Relaxed structures from a DFT study of O3 adsorbed on a free monolayer of WS2

They can include metastable forms and reference structures, such as a clean host or a free molecule. Learned potentials proposed many of the starting structures, and made any amorphous part.

A slab (O3S32W16), relaxed in r2SCAN+rVV10 with the first atom held:
51
Lattice="12.6823 0 0 -6.3411 10.9832 0 0 0 20" pbc="T T F"
S 1.585 0.915 5
S 4.755 0.915 5.003
S 7.924 0.915 5.003
S 11.094 0.915 5.002
S 0 3.662 4.998
S 3.169 3.662 5.001
S 6.34 3.66 5.002
S 9.509 3.66 5
S -1.586 6.41 5
S 1.583 6.407 5.002
S 4.754 6.407 5.002
S 7.925 6.407 5.002
S -3.172 9.154 5.003
S -0.001 9.152 5.004
S 3.168 9.153 5.003
S 6.34 9.153 5.003
W 0 1.829 6.562
W 3.169 1.832 6.563
W 6.34 1.831 6.565
W 9.509 1.831 6.564
W -1.588 4.579 6.56
W 1.585 4.577 6.566
W 4.755 4.576 6.563
W 7.925 4.576 6.564
W -3.172 7.323 6.564
W -0.001 7.321 6.566
W 3.168 7.322 6.564
W 6.34 7.323 6.564
W -4.757 10.069 6.565
W -1.586 10.068 6.565
W 1.584 10.068 6.566
W 4.754 10.068 6.565
S 1.583 0.918 8.126
S 4.754 0.916 8.127
S 7.924 0.916 8.127
S 11.095 0.916 8.126
S -0.004 3.662 8.112
S 3.171 3.661 8.126
S 6.339 3.662 8.126
S 9.511 3.662 8.125
S -1.588 6.405 8.124
S 1.585 6.407 8.129
S 4.754 6.406 8.126
S 7.925 6.407 8.126
S -3.172 9.153 8.127
S -0.002 9.152 8.128
S 3.169 9.152 8.127
S 6.34 9.153 8.127
O 1.237 3.506 10.821
O -0.293 5.033 10.828
O 0.147 3.941 11.3

A slab (O3S32W16), relaxed in r2SCAN+rVV10 with the first atom held:
51
Lattice="12.6823 0 0 -6.3411 10.9832 0 0 0 20" pbc="T T F"
S 1.585 0.915 5
S 4.755 0.916 5.003
S 7.924 0.916 5.003
S 11.094 0.915 5.001
S -0.002 3.662 4.995
S 3.171 3.661 5
S 6.34 3.661 5.004
S 9.507 3.661 5
S -1.587 6.41 5
S 1.584 6.41 5
S 4.754 6.407 5.003
S 7.925 6.407 5.003
S -3.172 9.153 5.002
S -0.002 9.155 5.003
S 3.168 9.154 5.002
S 6.339 9.153 5.003
W -0.002 1.831 6.561
W 3.169 1.832 6.564
W 6.339 1.831 6.566
W 9.51 1.832 6.564
W -1.59 4.577 6.56
W 1.586 4.577 6.56
W 4.754 4.576 6.565
W 7.925 4.576 6.565
W -3.172 7.323 6.564
W -0.002 7.324 6.564
W 3.168 7.323 6.564
W 6.34 7.323 6.565
W -4.756 10.069 6.564
W -1.587 10.069 6.565
W 1.584 10.069 6.565
W 4.753 10.069 6.564
S 1.584 0.916 8.125
S 4.753 0.916 8.128
S 7.925 0.917 8.128
S 11.095 0.916 8.126
S -0.002 3.665 8.106
S 3.165 3.662 8.126
S 6.339 3.662 8.128
S 9.514 3.662 8.126
S -1.586 6.407 8.125
S 1.583 6.407 8.126
S 4.753 6.408 8.127
S 7.925 6.408 8.127
S -3.172 9.153 8.127
S -0.002 9.153 8.127
S 3.169 9.153 8.127
S 6.34 9.154 8.126
O 1.092 3.113 10.845
O -1.071 3.142 10.866
O 0.004 2.496 11.057

A slab (O3S32W16), relaxed in r2SCAN+rVV10 with the first atom held:
51
Lattice="12.6823 0 0 -6.3411 10.9832 0 0 0 20" pbc="T T F"
S 1.585 0.915 5
S 4.756 0.915 5.001
S 7.926 0.913 5.002
S 11.097 0.913 5.001
S 0.001 3.659 5.002
S 3.171 3.66 5.002
S 6.341 3.66 5.003
S 9.511 3.659 5.002
S -1.585 6.405 5.001
S 1.586 6.405 5.002
S 4.756 6.405 5.003
S 7.926 6.405 5.002
S -3.171 9.149 4.998
S 0.001 9.149 5
S 3.17 9.15 5.003
S 6.339 9.149 4.999
W 0 1.829 6.564
W 3.17 1.829 6.564
W 6.341 1.829 6.564
W 9.512 1.828 6.564
W -1.584 4.575 6.563
W 1.585 4.574 6.564
W 4.756 4.575 6.565
W 7.926 4.575 6.564
W -3.17 7.319 6.565
W -0.001 7.32 6.564
W 3.171 7.32 6.565
W 6.343 7.32 6.565
W -4.759 10.066 6.56
W -1.583 10.065 6.561
W 1.585 10.065 6.565
W 4.756 10.066 6.563
S 1.585 0.912 8.125
S 4.755 0.913 8.125
S 7.926 0.913 8.126
S 11.097 0.913 8.126
S 0 3.659 8.126
S 3.17 3.659 8.127
S 6.342 3.66 8.127
S 9.512 3.66 8.126
S -1.585 6.404 8.126
S 1.585 6.405 8.127
S 4.756 6.405 8.128
S 7.927 6.404 8.129
S -0.003 9.15 8.126
S -3.172 9.153 8.111
S 3.171 9.151 8.126
S 6.343 9.153 8.124
O -2.404 8.204 10.833
O -4.497 8.74 10.831
O -3.334 8.926 11.3

A slab (O3S32W16), relaxed in r2SCAN+rVV10 with the first atom held:
51
Lattice="12.6823 0 0 -6.3411 10.9832 0 0 0 20" pbc="T T F"
S 1.585 0.915 5
S 4.758 0.915 5.001
S 7.928 0.915 5.002
S 11.098 0.915 5.002
S 0.001 3.662 5
S 3.17 3.662 4.998
S 6.344 3.661 5
S 9.513 3.661 5.001
S -1.584 6.408 5.002
S 1.587 6.407 5.002
S 4.757 6.41 4.999
S 7.928 6.408 5.001
S -3.17 9.154 5.002
S 0.002 9.153 5.002
S 3.172 9.153 5.003
S 6.342 9.154 5.002
W 0.001 1.832 6.563
W 3.17 1.829 6.561
W 6.343 1.831 6.564
W 9.513 1.831 6.564
W -1.584 4.576 6.562
W 1.585 4.577 6.565
W 4.759 4.58 6.559
W 7.928 4.576 6.563
W -3.169 7.323 6.564
W 0.002 7.322 6.563
W 3.171 7.321 6.565
W 6.343 7.323 6.563
W -4.755 10.069 6.564
W -1.583 10.068 6.564
W 1.587 10.068 6.565
W 4.757 10.069 6.565
S 1.587 0.918 8.126
S 4.757 0.916 8.125
S 7.928 0.916 8.127
S 11.099 0.916 8.127
S 0 3.662 8.125
S 3.174 3.662 8.111
S 6.341 3.662 8.125
S 9.513 3.662 8.126
S -1.584 6.407 8.125
S 1.585 6.407 8.128
S 4.758 6.405 8.124
S 7.928 6.407 8.125
S -3.169 9.153 8.126
S 0.001 9.152 8.127
S 3.172 9.152 8.127
S 6.342 9.153 8.126
O 1.953 3.482 10.829
O 3.46 5.03 10.824
O 3.039 3.932 11.299
